Relaxed structures: P42/mnm IrO2(110) on P42/mnm ZnSb2O6(100)

4 cells of IrO2(110) on 2 of ZnSb2O6(100), with [1-1-2] along [001]; the film is strained by +4.5% and +4.0% in the plane and −1.7% along its normal. The learned potential PET-MAD placed the film on the substrate, for up to three pairs of terminations. DFT then relaxed up to 6 Å on each side of the interface, with the rest of the substrate held and the rest of the film rigid, and the same atoms of each slab alone.

The interface (32 Ir, 160 O, 32 Sb and 16 Zn atoms), relaxed in r2SCAN+rVV10:
240
Lattice="0 9.299 0 -9.3351 0 0 0 0 44.8" pbc="T T F"
O -6.393 2.947 6.844
O -1.725 2.947 6.844
O -6.387 6.352 6.845
O -1.719 6.352 6.845
O -6.223 0 7.006
O -1.555 0 7.006
Zn -6.763 4.65 7.683
Zn -2.095 4.65 7.683
Sb -6.948 1.566 7.993
Sb -2.281 1.566 7.993
Sb -6.947 7.731 7.993
Sb -2.28 7.731 7.993
O -8.048 0 8.708
O -3.381 0 8.708
O -8.093 3.003 8.787
O -3.426 3.003 8.787
O -8.093 6.295 8.785
O -3.425 6.295 8.785
O -5.625 4.65 9.411
O -0.957 4.65 9.411
O -5.669 1.577 9.457
O -1.002 1.577 9.457
O -5.67 7.724 9.458
O -1.003 7.724 9.458
Zn -9.304 0.002 10.345
Zn -4.637 0.002 10.345
Sb -4.685 3.098 10.292
Sb -0.017 3.098 10.292
Sb -4.685 6.203 10.291
Sb -0.017 6.203 10.291
O -8.39 1.612 11.214
O -3.723 1.612 11.214
O -8.449 4.651 11.164
O -3.781 4.651 11.164
O -8.39 7.689 11.214
O -3.722 7.689 11.214
O -6.064 3.051 11.726
O -1.397 3.051 11.726
O -6.064 6.248 11.727
O -1.396 6.248 11.727
O -6.107 0.001 11.769
O -1.44 0.001 11.769
Sb -7.001 1.559 12.644
Sb -2.334 1.559 12.644
Zn -7.001 4.65 12.644
Zn -2.334 4.65 12.644
Sb -7.001 7.74 12.644
Sb -2.334 7.74 12.644
O -7.886 0 13.529
O -3.218 0 13.529
O -7.931 3.04 13.574
O -3.264 3.04 13.574
O -7.931 6.259 13.574
O -3.264 6.259 13.574
O -5.598 1.609 14.048
O -0.93 1.609 14.048
O -5.598 7.689 14.048
O -0.93 7.689 14.048
O -5.552 4.65 14.093
O -0.885 4.65 14.093
Zn -4.668 0 14.978
Zn 0 0 14.978
Sb -4.668 3.091 14.978
Sb 0 3.091 14.978
Sb -4.668 6.208 14.978
Sb 0 6.208 14.978
O -8.405 1.609 15.908
O -3.737 1.609 15.908
O -8.45 4.65 15.862
O -3.783 4.65 15.862
O -8.405 7.689 15.908
O -3.737 7.689 15.908
O -6.117 0 16.427
O -1.449 0 16.427
O -6.071 3.04 16.381
O -1.404 3.04 16.381
O -6.071 6.259 16.381
O -1.404 6.259 16.381
Sb -7.001 1.559 17.311
Sb -2.334 1.559 17.311
Zn -7.001 4.65 17.311
Zn -2.334 4.65 17.311
Sb -7.001 7.74 17.311
Sb -2.334 7.74 17.311
O -7.886 0 18.196
O -3.218 0 18.196
O -7.931 3.04 18.241
O -3.264 3.04 18.241
O -7.931 6.259 18.241
O -3.264 6.259 18.241
O -5.598 1.609 18.715
O -0.93 1.609 18.715
O -5.598 7.689 18.715
O -0.93 7.689 18.715
O -5.552 4.65 18.761
O -0.885 4.65 18.761
Zn -4.668 0 19.645
Zn 0 0 19.645
Sb -4.668 3.091 19.645
Sb 0 3.091 19.645
Sb -4.668 6.208 19.645
Sb 0 6.208 19.645
O -8.457 4.646 20.54
O -3.775 4.649 20.535
O -8.435 7.71 20.528
O -8.425 1.632 20.608
O -3.751 1.594 20.567
O -3.725 7.678 20.623
O -6.174 0.055 21.024
O -1.423 3.05 21.023
O -6.11 6.236 20.982
O -6.072 3.033 21.097
O -1.351 6.279 21.099
O -1.424 9.291 21.132
Sb -7.019 7.761 21.846
Sb -7.028 1.567 22.039
Sb -2.362 1.578 21.956
Zn -7.02 4.596 22.001
Zn -2.196 4.646 22.034
Sb -2.288 7.745 22.038
O -7.873 6.25 22.827
O -7.916 9.258 22.826
O -3.185 0.021 22.912
O -3.263 3.075 22.889
O -3.18 6.226 22.93
O -7.955 2.944 23.097
O -5.622 7.783 23.154
O -0.991 1.618 23.349
O -5.513 4.699 23.427
O -5.628 1.579 23.466
O -0.677 4.672 23.473
O -0.855 7.635 23.561
Sb -4.717 6.372 24.125
Zn -0.094 9.295 24.103
Zn -4.782 0.061 24.314
Sb -4.596 3.144 24.411
Sb -8.983 6.196 24.424
Sb -0.173 3.028 24.487
O -4.086 7.809 25.112
O -8.301 4.47 25.329
O -7.527 7.27 25.34
O -8.937 1.266 25.44
O -1.917 3.173 25.505
O -4.272 5.155 25.565
O -0.881 5.798 25.849
O -4.503 0.788 26.29
O -6.657 2.981 26.282
O -2.092 8.01 26.412
Ir -7.822 4.157 27.292
O -6.503 5.633 27.348
O -7.139 0.453 27.409
Ir -9.157 0.851 27.41
O -1.86 1.151 27.449
O -0.031 2.853 27.432
Ir -2.106 3.138 27.435
Ir -1.119 6.73 27.44
Ir -6.95 7.672 27.356
O -8.961 8.068 27.416
Ir -5.652 1.885 27.494
O -4.186 3.34 27.492
Ir -4.486 5.394 27.493
O -4.821 7.434 27.503
Ir -3.352 8.953 27.497
O -2.495 5.178 27.602
O -9.175 5.447 28.469
O -4.54 0.747 28.663
O -6.827 3.096 28.672
O -2.195 7.849 28.706
O -6.836 7.764 29.335
O -9.217 0.737 29.361
O -2.204 3.096 29.385
O -4.554 5.414 29.411
Ir -1.032 1.934 30.542
O -8.918 3.373 30.524
O -7.162 5.138 30.524
Ir -9.207 5.412 30.482
O -1.925 5.693 30.534
Ir -5.712 6.579 30.543
O -0.158 7.446 30.524
Ir -8.046 8.892 30.528
O -2.503 0.484 30.592
Ir -4.547 0.757 30.572
O -6.597 1.045 30.563
O -4.831 2.8 30.581
Ir -6.875 3.09 30.565
Ir -3.376 4.243 30.555
Ir -2.22 7.738 30.581
O -4.258 8.018 30.586
O -9.212 0.758 31.712
O -2.211 3.083 31.712
O -4.545 5.408 31.712
O -6.879 7.732 31.712
O -4.545 0.761 32.486
O -6.879 3.086 32.486
O -9.212 5.41 32.486
O -2.211 7.735 32.486
O -7.159 0.484 33.664
Ir -9.211 0.764 33.666
O -1.928 1.04 33.674
Ir -5.71 1.923 33.664
O -0.158 2.808 33.664
Ir -2.21 3.088 33.666
O -4.262 3.365 33.674
Ir -8.044 4.248 33.664
O -2.491 5.133 33.664
Ir -4.544 5.413 33.666
O -6.596 5.69 33.674
Ir -1.042 6.573 33.664
O -4.825 7.458 33.664
Ir -6.877 7.738 33.666
O -8.929 8.014 33.674
Ir -3.376 8.898 33.664
O -4.549 0.754 34.824
O -6.883 3.079 34.824
O -9.217 5.404 34.824
O -2.216 7.729 34.824
O -9.203 0.775 35.597
O -2.201 3.1 35.597
O -4.535 5.425 35.597
O -6.869 7.75 35.597
Ir -4.532 0.781 36.726
Ir -6.866 3.106 36.726
Ir -9.2 5.431 36.726
Ir -2.199 7.755 36.726
Ir -1.028 1.942 36.818
Ir -3.362 4.266 36.818
Ir -5.696 6.591 36.818
Ir -8.03 8.916 36.818
O -2.484 0.494 36.853
O -6.576 1.064 36.855
O -4.818 2.819 36.853
O -8.91 3.389 36.855
O -7.152 5.144 36.853
O -1.909 5.713 36.855
O -0.15 7.469 36.853
O -4.242 8.038 36.855
O -9.198 0.778 37.915
O -2.197 3.103 37.915
O -4.531 5.428 37.915
O -6.864 7.752 37.915

The strained slab of P42/mnm IrO2(110) alone (32 Ir and 64 O atoms), relaxed in r2SCAN+rVV10:
96
Lattice="0 9.299 0 -9.3351 0 0 0 0 25.6" pbc="T T F"
O -4.54 0.772 6.994
O -6.874 3.097 6.993
O -9.207 5.421 6.994
O -2.206 7.747 6.993
O -7.159 0.489 8.102
O -1.922 1.053 8.103
Ir -5.707 1.934 8.117
O -0.159 2.814 8.102
O -4.256 3.378 8.103
Ir -8.041 4.258 8.118
O -2.492 5.138 8.102
O -6.59 5.703 8.103
Ir -1.04 6.583 8.117
O -4.826 7.464 8.102
O -8.924 8.027 8.103
Ir -3.373 8.908 8.118
Ir -9.208 0.771 8.195
Ir -2.207 3.096 8.195
Ir -4.541 5.421 8.195
Ir -6.875 7.745 8.195
O -4.543 0.769 9.307
O -6.876 3.094 9.307
O -9.211 5.419 9.307
O -2.209 7.743 9.307
O -9.214 0.764 10.092
O -2.213 3.089 10.092
O -4.546 5.414 10.092
O -6.88 7.739 10.092
O -2.499 0.482 11.241
Ir -4.546 0.766 11.239
O -6.593 1.048 11.239
Ir -1.045 1.927 11.25
O -4.833 2.808 11.24
Ir -6.88 3.091 11.239
O -8.927 3.373 11.239
Ir -3.379 4.252 11.249
O -7.166 5.133 11.241
Ir -9.213 5.416 11.239
O -1.925 5.697 11.239
Ir -5.712 6.577 11.25
O -0.165 7.457 11.24
Ir -2.212 7.74 11.239
O -4.259 8.023 11.239
Ir -8.046 8.902 11.25
O -9.215 0.763 12.412
O -2.213 3.088 12.412
O -4.547 5.412 12.412
O -6.881 7.737 12.412
O -4.547 0.766 13.186
O -6.881 3.091 13.186
O -9.215 5.415 13.186
O -2.213 7.74 13.186
O -7.161 0.488 14.364
Ir -9.213 0.768 14.366
O -1.93 1.045 14.374
Ir -5.712 1.928 14.364
O -0.16 2.813 14.364
Ir -2.212 3.093 14.366
O -4.264 3.37 14.374
Ir -8.046 4.253 14.364
O -2.494 5.138 14.364
Ir -4.546 5.418 14.366
O -6.598 5.694 14.374
Ir -1.045 6.578 14.364
O -4.827 7.463 14.364
Ir -6.88 7.743 14.366
O -8.932 8.019 14.374
Ir -3.378 8.902 14.364
O -4.552 0.759 15.524
O -6.885 3.084 15.524
O -9.219 5.409 15.524
O -2.218 7.733 15.524
O -9.205 0.78 16.297
O -2.204 3.105 16.297
O -4.537 5.43 16.297
O -6.871 7.754 16.297
Ir -4.535 0.786 17.426
Ir -6.869 3.111 17.426
Ir -9.202 5.436 17.426
Ir -2.201 7.76 17.426
Ir -1.03 1.947 17.518
Ir -3.364 4.271 17.518
Ir -5.698 6.596 17.518
Ir -8.032 8.921 17.518
O -2.487 0.499 17.553
O -6.578 1.069 17.555
O -4.82 2.824 17.553
O -8.912 3.393 17.555
O -7.154 5.149 17.553
O -1.911 5.718 17.555
O -0.153 7.473 17.553
O -4.245 8.043 17.555
O -9.2 0.783 18.614
O -2.199 3.108 18.614
O -4.533 5.432 18.614
O -6.867 7.757 18.614
